Relaxed point defects in In4AsP3 (P63mc)

Each is one defect in a periodic cell, named by the atoms that it adds and removes. Nearby atoms may have rearranged, and its site needn't be the most stable one. Unless it was free, the lattice is the bulk crystal's, which may come from another functional.

One In vacancy (As8In31P24, net moment 1 μB), relaxed in r2SCAN+rVV10:
63
Lattice="-4.1874 7.2528 -6.8795 8.3748 -14.5055 0 -12.5622 -7.2528 0" pbc="T T T"
In -2.135 -6.084 -6.861
In 2.145 -6.091 -6.852
In -10.513 -6.026 -6.862
In 0.001 -2.362 -6.86
In -12.531 -2.277 -6.869
In -2.079 1.237 -6.85
In -8.455 4.73 -6.874
In -6.262 -13.32 -6.83
In -4.15 -9.634 -6.835
In -6.266 -6.049 -6.838
In -8.38 -2.294 -6.818
In -6.401 1.129 -6.829
In -4.208 4.873 -6.846
P -6.299 -13.27 -4.283
As -8.39 -9.669 -4.298
P -4.198 -9.726 -4.284
P 4.204 -9.671 -4.29
P -2.089 -6.113 -4.295
P 2.074 -6.128 -4.283
P -10.484 -6.013 -4.292
P -6.3 -6.031 -4.315
As -4.122 -2.451 -4.298
P 0.011 -2.41 -4.294
P -8.425 -2.332 -4.266
P -6.308 1.174 -4.286
P -2.03 1.267 -4.28
As -0.068 -9.977 -4.249
As -12.365 -2.168 -4.242
In -4.042 -12.226 -3.535
In -6.24 -8.424 -3.46
In -4.191 -4.935 -3.455
In -0.007 -4.852 -3.498
In -8.377 -4.79 -3.526
In -6.275 -1.237 -3.457
In -4.196 2.406 -3.495
In -6.29 -15.671 -3.438
In -1.862 -15.135 -3.408
In -0.265 -12.577 -3.408
In -8.41 -12.139 -3.396
In 2.065 -8.566 -3.425
In -2.113 -8.528 -3.446
In -10.508 -8.412 -3.413
In -12.504 -4.716 -3.424
In -2.022 -1.153 -3.397
P -4.142 -19.337 -0.853
P -6.294 -15.679 -0.866
P -2.056 -15.705 -0.868
P 2.101 -15.728 -0.882
P -0.008 -12.125 -0.865
As 4.197 -12.09 -0.857
As -4.211 -12.017 -0.871
P -2.084 -8.482 -0.879
P -10.495 -8.446 -0.854
P 2.101 -8.43 -0.859
P -6.245 -8.165 -0.877
P -4.421 -5.024 -0.875
As -8.169 -4.937 -0.866
As -0.088 -4.842 -0.859
P -8.379 -11.99 -0.828
P -2.148 -1.265 -0.833
In -4.181 -16.889 -0.064
In 0.017 -9.696 -0.06
P -6.232 -6.073 -0.016
